Relaxed structures from a DFT study of these cases:
- HfCl4 adsorbed on a full inhibitor layer of butyltrihydroxysilane (bound by Si(nBu)(OH)3 + NH2* → SiC4H11O3* + NH3; 3.4 per nm²) on amorphous Si3N4 with 4.3 NH2 and 4.3 NH per nm²
- the reaction [C4H10O3Si]H* + HfCl4 → [C4H10O3Si]HfCl3* + HCl at a full inhibitor layer of butyltrihydroxysilane (bound by Si(nBu)(OH)3 + NH2* → SiC4H11O3* + NH3; 3.4 per nm²) on amorphous Si3N4 with 4.3 NH2 and 4.3 NH per nm²
- the reaction N-H* + HfCl4 → N-HfCl3* + HCl at a full inhibitor layer of butyltrihydroxysilane (bound by Si(nBu)(OH)3 + NH2* → SiC4H11O3* + NH3; 3.4 per nm²) on amorphous Si3N4 with 4.3 NH2 and 4.3 NH per nm²
- HfCl4 adsorbed on a full inhibitor layer of butyltrihydroxysilane (bound by Si(nBu)(OH)3 + NH2* → SiC4H11O3* + NH3; 3.4 per nm²), less one molecule per cell, on amorphous Si3N4 with 4.3 NH2 and 4.3 NH per nm²
- the reaction N-H* + HfCl4 → N-HfCl3* + HCl at a full inhibitor layer of butyltrihydroxysilane (bound by Si(nBu)(OH)3 + NH2* → SiC4H11O3* + NH3; 3.4 per nm²), less one molecule per cell, on amorphous Si3N4 with 4.3 NH2 and 4.3 NH per nm²
- the reaction [C4H10O3Si]H* + HfCl4 → [C4H10O3Si]HfCl3* + HCl at a full inhibitor layer of butyltrihydroxysilane (bound by Si(nBu)(OH)3 + NH2* → SiC4H11O3* + NH3; 3.4 per nm²), less one molecule per cell, on amorphous Si3N4 with 4.3 NH2 and 4.3 NH per nm²

They can include metastable forms and reference structures, such as a clean host or a free molecule. Learned potentials proposed many of the starting structures, and made any amorphous part.

A slab (C16H64N42O12Si35), relaxed in r2SCAN+rVV10 with the first 39 atoms held:
169
Lattice="10.7284 0 0 0.5929 10.8538 0 0 0 27.5" pbc="T T F"
H 2.188 4.547 6
H 5.754 2.33 6.18
H 10.494 4.261 6.169
H 3.997 7.335 6.398
H 6.981 8.052 6.417
H 3.483 2.948 6.589
H 6.258 10.457 6.727
H 5.228 4.859 6.786
Si 1.007 4.577 6.898
H 1.956 8.568 7.009
H 10.335 1.802 7.178
N 3.734 6.919 7.282
Si 5.192 1.868 7.478
N 3.711 2.662 7.536
N 8.811 6.255 7.483
H 2.967 10.382 7.474
N 5.474 0.144 7.553
H 8.732 0.884 7.605
H 11.187 8.916 7.608
N 0.959 6.191 7.706
Si 7.428 7.49 7.714
N 8.138 0.096 7.828
Si 4.791 5.75 7.882
Si 2.231 7.385 7.867
N 10.335 8.554 8.019
N 1.193 3.546 8.275
Si 10.277 6.88 8.401
N 3.258 10.443 8.433
Si 10.619 2.415 8.501
N 6.178 6.616 8.522
Si 6.697 0.455 8.707
N 6.376 2.136 8.839
Si 2.889 3.427 8.774
Si 9.291 9.658 8.783
Si 8.696 4.95 8.914
N 7.897 8.588 8.904
N 9.094 3.269 8.985
N 3.942 4.813 9.137
N 2.371 7.853 9.543
Si 2.262 0.795 9.613
N 0.546 1.145 9.556
Si 3.483 9.255 9.628
Si 7.489 3.033 9.841
N 9.783 5.98 9.787
N 7.275 4.749 9.895
N 3.084 2.263 10
N 4.98 8.631 9.988
Si 6.629 8.936 10.018
Si 6.416 6.203 10.222
N 7.104 10.54 10.337
N 9.651 10.536 10.295
Si 3.932 5.07 10.829
N 3.403 10.55 10.807
Si 10.522 0.286 10.888
Si 2 7.056 11.1
N 5.005 6.268 11.233
N 6.938 7.645 11.165
N 2.318 5.331 11.305
Si 10.031 5.754 11.446
N 7.751 2.459 11.461
Si 8.439 10.325 11.488
Si 3.64 2.446 11.633
N 4.652 3.775 11.641
Si 4.8 7.941 11.63
N 0.972 9.7 11.603
N 0.409 7.048 11.722
N 10.508 4.107 11.76
N 3.077 7.991 12.145
N 4.717 1.25 12.229
N 10.452 1.371 12.254
Si 9.403 2.796 12.284
N 8.999 8.844 12.287
Si 4.341 10.702 12.259
Si 1.409 4.242 12.359
Si 10.663 8.557 12.368
Si 6.442 1.728 12.52
H 5.011 4.066 12.544
N 8.724 6.045 12.512
N 2.2 2.701 12.576
Si 7.94 7.53 12.556
N 5.196 9.284 12.675
Si 2.16 9.368 12.812
N 7.305 0.303 12.865
H 6.103 9.438 13.086
Si 1.229 1.415 13.227
H 8.565 5.322 13.216
N 2.314 0.001 13.315
O 6.262 2.667 13.839
O 1.256 4.888 13.844
H 8.07 10.755 13.782
N 9.01 3.33 13.863
H 3.252 6.823 13.866
N 0.888 8.75 13.85
O 7.137 7.707 13.955
H 8.37 2.798 14.434
H 9.829 3.579 14.407
H 1.05 7.959 14.461
H 3.923 1.447 14.631
O 0.771 1.772 14.739
O 3.341 6.298 14.68
H 11.071 9.884 14.976
Si 2.07 5.384 15.172
O 4.216 1.939 15.409
Si 5.794 2.477 15.408
Si 7.367 8.257 15.484
O 8.106 9.735 15.467
H 10.817 6.765 15.625
H 9.07 9.909 15.596
H 3.122 3.41 15.698
H 5.236 4.803 15.733
H 5.151 9.228 15.718
O 10.676 10.515 15.652
H 6.898 0.5 15.934
Si 0.301 0.934 16.08
O 2.62 4.153 16.07
O 6.787 1.442 16.159
H 6.888 4.483 16.214
C 0.85 6.28 16.247
O 8.331 7.133 16.175
C 5.865 4.089 16.278
H 5.175 7.576 16.272
C 5.742 8.512 16.306
H 2.484 0.827 16.57
H 9.404 2.663 16.638
O 1.669 0.352 16.769
H 11.019 5.497 16.778
H 2.023 8.039 16.757
H 8.806 7.351 16.982
C 10.057 2.008 17.228
C 1.424 7.271 17.262
H 10.449 8.56 17.425
H 0.942 3.4 17.636
C 5.416 4.013 17.744
H 4.492 5.936 17.741
C 5.891 9.015 17.748
H 6.383 9.995 17.748
H 9.368 1.366 17.791
H 4.47 3.466 17.823
H 2.119 6.749 17.933
H 3.878 9.751 17.904
C 11.074 7.957 18.097
C 0.18 2.841 18.191
H 6.153 3.447 18.325
H 6.159 5.955 18.285
H 6.552 8.344 18.314
H 9.526 4.479 18.358
C 5.219 5.394 18.356
H 10.434 7.188 18.55
H 4.098 8.137 18.535
C 4.562 9.127 18.487
H 1.533 9.644 18.743
H 0.734 2.17 18.857
C 10.086 3.814 19.028
C 0.915 8.859 19.183
H 0.976 5.201 19.42
H 9.331 3.257 19.595
C 4.737 5.346 19.798
H 10.852 9.335 19.765
H 3.78 4.822 19.868
H 1.54 8.286 19.873
C 4.718 9.696 19.889
H 5.147 10.701 19.857
C 10.95 4.635 19.974
H 4.601 6.347 20.211
H 5.45 4.817 20.435
H 3.758 9.762 20.403
H 5.381 9.074 20.496
H 10.36 5.346 20.556
H 0.752 3.989 20.677

A slab (C16Cl4H64HfN42O12Si35), relaxed in r2SCAN+rVV10 with the first 39 atoms held:
174
Lattice="10.7284 0 0 0.5929 10.8538 0 0 0 30" pbc="T T F"
H 2.188 4.547 6
H 5.754 2.33 6.18
H 10.494 4.261 6.169
H 3.997 7.335 6.398
H 6.981 8.052 6.418
H 3.483 2.948 6.589
H 6.258 10.457 6.727
H 5.228 4.859 6.786
Si 1.007 4.577 6.898
H 1.956 8.568 7.009
H 10.335 1.802 7.178
N 3.734 6.919 7.282
Si 5.192 1.868 7.478
N 3.711 2.662 7.536
N 8.811 6.255 7.483
H 2.967 10.382 7.474
N 5.474 0.144 7.553
H 8.732 0.884 7.606
H 11.187 8.916 7.608
N 0.959 6.191 7.706
Si 7.428 7.49 7.714
N 8.138 0.096 7.828
Si 4.791 5.75 7.882
Si 2.231 7.385 7.867
N 10.335 8.554 8.019
N 1.193 3.546 8.275
Si 10.277 6.88 8.401
N 3.258 10.443 8.433
Si 10.619 2.415 8.501
N 6.178 6.616 8.522
Si 6.697 0.455 8.707
N 6.376 2.136 8.839
Si 2.889 3.427 8.774
Si 9.291 9.658 8.783
Si 8.696 4.95 8.914
N 7.897 8.588 8.904
N 9.094 3.269 8.985
N 3.942 4.813 9.137
N 2.371 7.853 9.543
N 0.554 1.139 9.542
Si 2.27 0.795 9.616
Si 3.483 9.258 9.629
Si 7.487 3.032 9.848
N 9.791 5.974 9.784
N 7.273 4.745 9.887
N 3.081 2.268 10.006
N 4.984 8.645 9.992
Si 6.639 8.936 10.033
Si 6.424 6.202 10.22
N 7.107 10.543 10.336
N 9.645 10.547 10.289
Si 3.927 5.078 10.825
N 3.417 10.553 10.82
Si 10.523 0.276 10.863
Si 1.976 7.054 11.093
N 5.004 6.273 11.219
N 6.957 7.629 11.152
N 2.303 5.332 11.277
Si 10.011 5.763 11.447
N 7.748 2.478 11.479
Si 8.435 10.34 11.495
Si 3.665 2.451 11.626
Si 4.779 7.937 11.606
N 0.976 9.694 11.58
N 4.647 3.797 11.655
N 0.393 7.05 11.741
N 10.498 4.12 11.787
N 3.068 7.971 12.135
N 4.743 1.26 12.207
N 10.469 1.373 12.216
Si 9.401 2.786 12.283
Si 1.403 4.266 12.345
N 8.995 8.848 12.269
Si 4.391 10.705 12.266
Si 10.657 8.572 12.387
N 8.674 6.025 12.472
Si 6.452 1.73 12.572
N 2.219 2.721 12.587
H 4.991 4.092 12.564
Si 7.928 7.54 12.561
N 5.268 9.28 12.602
Si 2.177 9.367 12.775
N 7.383 0.349 12.886
Si 1.231 1.411 13.173
H 8.497 5.304 13.169
N 2.923 10.851 13.32
H 5.615 9.156 13.548
H 3.384 6.815 13.713
O 1.313 4.944 13.841
N 0.921 8.785 13.838
H 8.037 10.689 13.763
O 6.204 2.644 13.903
N 9.049 3.252 13.902
O 7.252 7.706 14.05
H 2.97 3.15 14.416
H 9.903 3.553 14.362
O 3.629 6.164 14.397
H 8.637 2.537 14.495
H 1.006 7.99 14.461
O 0.759 1.797 14.679
Si 2.469 5.184 14.986
O 9.65 7.303 15.128
H 0.59 9.861 15.056
O 3.172 3.691 15.204
H 9.673 6.343 15.153
H 2.582 0.11 15.401
Si 8.185 8.037 15.388
O 8.535 9.645 15.37
Si 6.263 2.519 15.54
H 5.865 4.878 15.671
H 9.437 9.918 15.651
Cl 5.314 9.751 15.766
O 11.081 10.454 15.841
H 7.34 0.521 15.922
O 7.443 1.488 15.95
H 4.1 2.616 15.977
H 7.534 4.508 16.036
Si 0.652 0.939 16.07
O 4.804 1.923 16.136
C 6.503 4.197 16.25
O 2.274 0.476 16.264
H 1.267 6.73 16.467
C 1.748 5.75 16.578
H 0.949 5.051 16.862
H 7.541 6.393 17.044
C 7.546 7.485 17.018
H 9.857 2.475 17.097
H 6.517 7.808 17.194
C 10.746 1.941 17.457
H 3.543 6.581 17.454
Hf 4.055 0.353 17.623
H 0.767 2.7 17.702
H 3.351 4.855 17.721
C 2.807 5.803 17.689
C 6.194 4.301 17.752
H 5.283 3.744 17.987
H 5.973 5.341 18.016
H 9.494 7.645 17.968
C 8.473 8.014 18.127
H 8.529 9.106 18.072
H 7.596 2.777 18.351
H 9.446 0.59 18.526
H 8.206 4.417 18.5
C 7.314 3.792 18.65
Cl 6.136 0.299 18.714
C 10.386 1.125 18.711
Cl 3.143 2.215 18.787
Cl 3.573 9.506 18.836
H 0.414 0.355 18.906
C 2.219 6.063 19.07
H 1.714 7.035 19.07
H 1.45 5.308 19.275
C 8.009 7.621 19.524
H 7.98 6.528 19.6
H 9.611 2.859 19.71
H 6.981 7.971 19.667
C 10.249 2.003 19.949
H 4.063 6.762 19.966
C 6.897 3.802 20.114
H 0.505 2.411 20.197
H 3.757 5.037 20.196
C 3.284 6.021 20.158
H 6.057 3.122 20.273
H 6.578 4.801 20.423
H 9.941 7.856 20.483
C 8.91 8.197 20.607
H 8.914 9.288 20.563
H 7.708 3.49 20.773
H 8.664 0.896 20.925
C 9.678 1.245 21.138
H 2.861 6.229 21.142
H 10.288 0.37 21.374
H 8.579 7.904 21.604
H 9.634 1.872 22.03

A slab (C16H64N42O12Si35), relaxed in r2SCAN+rVV10 with the first 39 atoms held:
169
Lattice="10.7284 0 0 0.5929 10.8538 0 0 0 27.5" pbc="T T F"
H 2.188 4.547 6
H 5.754 2.33 6.18
H 10.494 4.261 6.169
H 3.997 7.335 6.398
H 6.981 8.052 6.417
H 3.483 2.948 6.589
H 6.258 10.457 6.727
H 5.228 4.859 6.786
Si 1.007 4.577 6.898
H 1.956 8.568 7.009
H 10.335 1.802 7.178
N 3.734 6.919 7.282
Si 5.192 1.868 7.478
N 3.711 2.662 7.536
N 8.811 6.255 7.483
H 2.967 10.382 7.474
N 5.474 0.144 7.553
H 8.732 0.884 7.605
H 11.187 8.916 7.608
N 0.959 6.191 7.706
Si 7.428 7.49 7.714
N 8.138 0.096 7.828
Si 4.791 5.75 7.882
Si 2.231 7.385 7.867
N 10.335 8.554 8.019
N 1.193 3.546 8.275
Si 10.277 6.88 8.401
N 3.258 10.443 8.433
Si 10.619 2.415 8.501
N 6.178 6.616 8.522
Si 6.697 0.455 8.707
N 6.376 2.136 8.839
Si 2.889 3.427 8.774
Si 9.291 9.658 8.783
Si 8.696 4.95 8.914
N 7.897 8.588 8.904
N 9.094 3.269 8.985
N 3.942 4.813 9.137
N 2.371 7.853 9.543
Si 2.266 0.798 9.617
N 0.547 1.145 9.563
Si 3.476 9.261 9.636
Si 7.493 3.03 9.84
N 9.783 5.978 9.781
N 7.274 4.746 9.895
N 3.089 2.265 9.999
N 4.975 8.639 9.994
Si 6.626 8.936 10.015
Si 6.411 6.199 10.217
N 7.106 10.537 10.336
N 9.653 10.533 10.301
Si 3.929 5.073 10.827
N 3.404 10.558 10.819
Si 10.532 0.266 10.893
Si 1.985 7.063 11.1
N 6.94 7.638 11.147
N 5 6.272 11.229
N 2.309 5.334 11.284
Si 10.027 5.751 11.437
N 7.765 2.45 11.457
Si 8.436 10.329 11.492
Si 3.656 2.445 11.629
N 4.651 3.785 11.647
Si 4.786 7.943 11.628
N 0.972 9.674 11.596
N 10.5 4.098 11.738
N 0.394 7.045 11.722
N 4.73 1.249 12.216
N 3.07 7.983 12.155
N 10.471 1.353 12.27
Si 9.416 2.777 12.268
Si 1.401 4.239 12.316
N 8.98 8.84 12.296
Si 4.347 10.705 12.281
Si 10.649 8.554 12.395
Si 6.442 1.736 12.532
N 8.713 6.027 12.492
Si 7.932 7.513 12.531
N 2.198 2.705 12.553
H 4.983 4.079 12.561
N 5.192 9.274 12.687
Si 2.135 9.351 12.836
N 7.332 0.326 12.874
H 6.087 9.406 13.131
Si 1.255 1.408 13.214
H 8.539 5.311 13.196
N 2.903 10.833 13.334
O 6.277 2.702 13.828
O 1.233 4.928 13.801
H 3.434 6.743 13.791
H 8 10.716 13.772
N 9.07 3.297 13.867
O 7.108 7.639 13.935
N 0.856 8.779 13.853
H 9.887 3.681 14.329
H 8.61 2.647 14.488
O 3.585 6.062 14.474
H 0.93 8.103 14.599
O 0.91 1.835 14.767
Si 2.276 5.254 15.012
H 2.192 3.087 15.261
Si 7.511 8.102 15.448
Si 6.188 2.651 15.466
O 2.813 3.787 15.542
H 7.488 4.659 15.46
O 8.073 9.654 15.455
H 9.034 9.83 15.454
H 5.797 5.008 15.685
H 2.721 10.551 15.669
O 9.69 0.289 15.781
H 8.934 0.901 15.893
H 4.036 2.672 15.893
O 8.727 7.096 15.888
H 7.007 0.64 16.037
O 7.315 1.563 16.01
O 4.777 2.039 15.977
C 6.608 4.354 16.036
H 0.425 6.503 15.986
Si 0.407 0.989 16.102
H 5.276 8.758 16.102
C 1.372 6.125 16.384
H 2.265 8.096 16.411
O 2.118 10.701 16.411
H 5.578 7.094 16.532
C 6.029 8.091 16.541
H 9.216 7.322 16.686
H 10.336 3.028 17.129
H 1.09 5.354 17.113
C 2.165 7.237 17.083
H 3.188 6.899 17.275
H 10.659 8.788 17.433
C 0.146 2.152 17.522
C 6.865 4.571 17.529
H 2.083 3.113 17.684
H 7.324 5.557 17.666
H 7.603 3.845 17.893
H 4.866 5.19 18.005
C 6.348 8.534 17.974
H 6.805 9.531 17.96
H 10.156 1.661 18.192
H 10.183 7.239 18.2
C 1.359 2.612 18.333
H 5.17 3.497 18.331
C 10.819 8.126 18.291
C 5.617 4.495 18.402
C 1.555 7.717 18.399
H 7.1 7.866 18.414
H 4.374 9.226 18.422
H 1.88 1.74 18.741
H 2.138 8.569 18.757
H 4.674 7.57 18.909
C 5.122 8.569 18.877
H 0.378 4.381 19.063
H 1.654 6.929 19.154
H 10.484 8.655 19.184
C 0.976 3.554 19.469
H 2.824 4.677 19.506
C 5.92 4.834 19.855
H 6.351 5.835 19.938
H 0.32 3.029 20.172
C 2.19 4.113 20.196
H 6.643 4.131 20.275
C 5.438 9.035 20.29
H 5.854 10.045 20.287
H 5.027 4.804 20.48
H 2.802 3.309 20.614
H 6.168 8.376 20.768
H 4.545 9.045 20.918
H 1.905 4.779 21.012

A slab (C16Cl4H64HfN42O12Si35), relaxed in r2SCAN+rVV10 with the first 39 atoms held:
174
Lattice="10.7284 0 0 0.5929 10.8538 0 0 0 30" pbc="T T F"
H 2.188 4.547 6
H 5.754 2.33 6.18
H 10.494 4.261 6.169
H 3.997 7.335 6.398
H 6.981 8.052 6.417
H 3.483 2.948 6.589
H 6.258 10.457 6.727
H 5.228 4.859 6.786
Si 1.007 4.577 6.898
H 1.956 8.568 7.009
H 10.335 1.802 7.178
N 3.734 6.919 7.282
Si 5.192 1.868 7.478
N 3.711 2.662 7.536
N 8.811 6.255 7.483
H 2.967 10.382 7.474
N 5.474 0.144 7.553
H 8.732 0.884 7.606
H 11.187 8.916 7.608
N 0.959 6.191 7.706
Si 7.428 7.49 7.714
N 8.138 0.096 7.828
Si 4.791 5.75 7.882
Si 2.231 7.385 7.867
N 10.335 8.554 8.019
N 1.193 3.546 8.275
Si 10.277 6.88 8.401
N 3.258 10.443 8.433
Si 10.619 2.415 8.501
N 6.178 6.616 8.522
Si 6.697 0.455 8.707
N 6.376 2.136 8.839
Si 2.889 3.427 8.774
Si 9.291 9.658 8.783
Si 8.696 4.95 8.914
N 7.897 8.588 8.904
N 9.094 3.269 8.985
N 3.942 4.813 9.137
N 2.371 7.853 9.543
N 0.54 1.12 9.539
Si 2.262 0.802 9.598
Si 3.465 9.265 9.632
Si 7.488 3.04 9.842
N 9.813 5.959 9.798
N 7.264 4.743 9.876
N 3.105 2.254 9.969
N 4.962 8.65 10.028
Si 6.622 8.912 10.021
Si 6.412 6.2 10.212
N 7.109 10.52 10.328
N 9.662 10.469 10.318
Si 3.92 5.115 10.834
N 3.385 10.567 10.798
Si 10.546 0.227 10.886
N 7.067 7.583 11.047
Si 1.948 7.113 11.15
N 4.999 6.322 11.24
N 2.302 5.387 11.309
N 7.773 2.508 11.494
Si 10.033 5.77 11.473
Si 8.424 10.292 11.482
Si 3.693 2.475 11.576
N 4.68 3.824 11.639
Si 4.655 7.968 11.648
N 0.965 9.68 11.693
N 11.091 7.088 11.817
N 10.531 4.153 11.911
N 4.759 1.257 12.135
N 10.486 1.379 12.184
N 3.004 8.036 12.205
Si 4.359 10.716 12.215
Si 9.456 2.778 12.265
Si 1.48 4.3 12.434
N 8.926 8.848 12.439
Si 6.442 1.744 12.515
N 2.26 2.743 12.489
N 8.656 5.98 12.466
Si 7.863 7.464 12.505
Si 10.64 8.594 12.54
H 4.84 4.127 12.606
N 5.306 9.309 12.563
N 7.398 0.362 12.858
Si 2.097 9.391 13.015
Si 1.295 1.476 13.117
N 2.34 0.052 13.307
H 8.731 5.554 13.384
H 5.564 9.182 13.535
H 7.584 10.634 13.593
O 1.497 4.908 13.947
O 7.009 7.485 13.92
O 6.256 2.458 13.989
N 9.099 2.971 14.022
H 8.647 0.515 14.109
N 0.763 8.911 14.074
H 8.096 2.951 14.234
H 8.802 8.978 14.166
H 9.41 3.899 14.307
H 4.416 5.954 14.331
O 4.111 5.042 14.393
O 0.769 2.058 14.512
H 3.595 0.671 14.806
O 9.224 0.465 14.912
O 8.85 8.7 15.124
O 4.024 1.462 15.17
Si 2.638 4.86 15.152
Si 5.633 1.683 15.342
O 8.503 5.937 15.338
Cl 4.017 8.735 15.265
O 6.266 0.172 15.411
Si 10.152 1.795 15.39
Si 7.769 7.41 15.395
H 3.017 2.662 15.607
O 2.633 3.477 15.982
H 9.175 5.865 16.035
Hf 10.685 9.492 16.01
H 2.146 7.071 16.088
H 7.528 10.837 16.105
H 10.493 3.925 16.341
H 3.187 8.992 16.341
O 0.212 0.545 16.355
C 2.351 6.079 16.478
H 8.825 3.482 16.607
H 5.814 3.741 16.647
H 5.697 7.381 16.561
C 9.848 3.099 16.684
C 6.014 2.679 16.832
C 6.705 7.662 16.868
H 0.914 0.708 16.992
H 7.095 2.588 16.997
H 1.428 5.775 16.976
H 4.402 5.6 17.077
H 6.662 8.74 17.059
Cl 10.257 7.395 17.235
C 3.505 6.065 17.503
Cl 1.979 9.279 17.61
H 3.784 7.095 17.739
Cl 8.961 10.402 17.656
H 4.228 2.478 18.024
H 6.818 5.844 18.035
H 5.31 1.098 18.148
C 5.283 2.194 18.091
C 10.166 2.797 18.147
C 7.055 6.908 18.161
H 0.503 2.557 18.255
H 8.124 6.965 18.367
H 9.608 1.914 18.474
H 2.697 4.384 18.567
H 10.426 4.85 18.734
C 3.156 5.349 18.808
H 8.787 4.258 18.906
C 9.839 3.981 19.05
H 1.327 6.471 19.188
H 5.235 7.403 19.221
H 5.961 3.855 19.262
H 6.932 2.407 19.445
C 5.899 2.766 19.362
H 4.08 5.125 19.352
C 6.317 7.463 19.375
H 6.558 8.527 19.468
C 2.239 6.169 19.707
H 2.737 7.086 20.031
C 10.094 3.689 20.521
C 5.116 2.403 20.614
H 4.094 2.784 20.558
H 1.951 5.609 20.599
H 6.476 5.668 20.588
H 5.06 1.319 20.738
H 0.411 3.418 20.69
C 6.701 6.736 20.656
H 9.478 2.855 20.866
H 7.771 6.834 20.851
H 9.869 4.555 21.145
H 5.579 2.817 21.511
H 6.164 7.132 21.519

A slab (C16Cl3H63HfN42O12Si35), relaxed in r2SCAN+rVV10 with the first 39 atoms held:
172
Lattice="10.7284 0 0 0.5929 10.8538 0 0 0 30" pbc="T T F"
H 2.188 4.547 6
H 5.754 2.33 6.18
H 10.494 4.261 6.169
H 3.997 7.335 6.398
H 6.981 8.052 6.417
H 3.483 2.948 6.589
H 6.258 10.457 6.727
H 5.228 4.859 6.786
Si 1.007 4.577 6.898
H 1.956 8.568 7.009
H 10.335 1.802 7.178
N 3.734 6.919 7.282
Si 5.192 1.868 7.478
N 3.711 2.662 7.536
N 8.811 6.255 7.483
H 2.967 10.382 7.474
N 5.474 0.144 7.553
H 8.732 0.884 7.606
H 11.187 8.916 7.608
N 0.959 6.191 7.706
Si 7.428 7.49 7.714
N 8.138 0.096 7.828
Si 4.791 5.75 7.882
Si 2.231 7.385 7.867
N 10.335 8.554 8.019
N 1.193 3.546 8.275
Si 10.277 6.88 8.401
N 3.258 10.443 8.433
Si 10.619 2.415 8.501
N 6.178 6.616 8.522
Si 6.697 0.455 8.707
N 6.376 2.136 8.839
Si 2.889 3.427 8.774
Si 9.291 9.658 8.783
Si 8.696 4.95 8.914
N 7.897 8.588 8.904
N 9.094 3.269 8.985
N 3.942 4.813 9.137
N 2.371 7.853 9.543
N 0.544 1.132 9.54
Si 2.265 0.801 9.601
Si 3.465 9.266 9.64
Si 7.488 3.038 9.843
N 9.809 5.955 9.799
N 7.265 4.742 9.877
N 3.107 2.251 9.966
Si 6.621 8.907 10.022
N 4.96 8.653 10.056
Si 6.407 6.196 10.212
N 7.098 10.518 10.329
N 9.647 10.509 10.307
Si 3.927 5.101 10.833
N 3.395 10.572 10.806
Si 10.539 0.246 10.874
N 7.065 7.573 11.04
Si 1.953 7.096 11.14
N 4.997 6.312 11.243
N 2.306 5.371 11.299
N 7.775 2.505 11.495
Si 10.04 5.766 11.473
Si 8.417 10.316 11.475
Si 3.691 2.457 11.577
N 4.683 3.803 11.625
N 0.969 9.675 11.613
Si 4.65 7.954 11.668
N 11.096 7.083 11.794
N 10.542 4.151 11.917
N 4.758 1.247 12.157
N 10.486 1.371 12.201
N 2.994 8.024 12.206
Si 4.358 10.706 12.24
Si 9.46 2.777 12.269
Si 1.496 4.283 12.427
N 8.926 8.86 12.388
Si 6.441 1.75 12.525
N 2.253 2.716 12.491
N 8.676 5.996 12.487
Si 7.874 7.478 12.487
Si 10.632 8.603 12.474
H 4.812 4.1 12.6
N 5.27 9.284 12.627
N 7.4 0.37 12.868
Si 2.073 9.396 12.95
Si 1.294 1.455 13.147
N 2.338 0.019 13.325
H 8.76 5.591 13.413
H 5.452 9.132 13.615
H 7.589 10.636 13.599
O 1.576 4.906 13.934
O 7.016 7.529 13.89
O 6.263 2.491 13.988
N 9.11 3 14.013
N 0.735 8.937 13.989
H 8.687 0.556 14.129
H 8.879 9.001 14.132
H 8.11 2.967 14.234
H 9.416 3.931 14.29
O 4.16 4.674 14.308
O 0.791 2.006 14.568
H 4.923 5.023 14.778
O 9.254 0.516 14.936
H 3.593 0.742 14.977
Si 2.714 4.828 15.131
O 8.906 8.746 15.093
O 4.009 1.581 15.225
O 6.225 0.228 15.432
Si 5.632 1.755 15.357
Si 7.731 7.565 15.377
Si 10.156 1.848 15.456
O 8.426 6.084 15.505
H 3.236 7.118 15.588
H 2.865 2.725 15.802
Hf 10.811 9.558 15.95
H 6.928 0.036 16.098
O 2.475 3.561 16.115
H 9.121 6.053 16.184
C 2.833 6.302 16.195
H 10.496 4.037 16.288
H 5.56 7.698 16.401
H 8.812 3.639 16.516
H 1.855 6.652 16.518
O 0.108 0.675 16.562
C 9.822 3.242 16.65
H 6.1 3.824 16.628
Cl 2.466 9.428 16.637
C 6.567 7.993 16.722
H 1.026 0.755 16.844
C 6.116 2.746 16.829
H 6.537 9.081 16.811
H 7.169 2.492 17.012
H 4.565 5.388 17.165
Cl 10.504 7.51 17.252
C 3.719 6.039 17.428
Cl 8.953 10.371 17.605
H 4.159 6.985 17.75
H 4.291 2.78 17.99
C 5.318 2.417 18.098
C 10.083 3.005 18.135
H 6.594 6.311 18.08
C 6.895 7.365 18.087
H 5.254 1.329 18.223
H 0.395 2.697 18.286
H 2.19 4.764 18.267
H 7.974 7.376 18.264
H 9.465 2.173 18.491
H 10.472 5.062 18.616
C 2.973 5.439 18.627
H 8.788 4.599 18.781
C 9.816 4.256 18.964
H 1.752 7.202 18.984
H 5.163 8.268 19.01
H 6.018 4.108 19.221
H 3.665 4.82 19.207
C 6.217 8.09 19.245
C 5.96 3.019 19.342
H 6.68 9.077 19.345
H 6.994 2.664 19.412
C 2.383 6.508 19.539
H 3.177 7.088 20.018
H 1.772 6.063 20.329
C 10.025 4.031 20.454
H 5.833 6.348 20.475
C 5.21 2.676 20.62
H 4.177 3.027 20.579
C 6.335 7.316 20.55
H 0.317 3.696 20.656
H 5.183 1.595 20.776
H 9.344 3.267 20.835
H 7.383 7.128 20.798
H 9.857 4.947 21.023
H 5.887 7.859 21.383
H 5.682 3.128 21.494
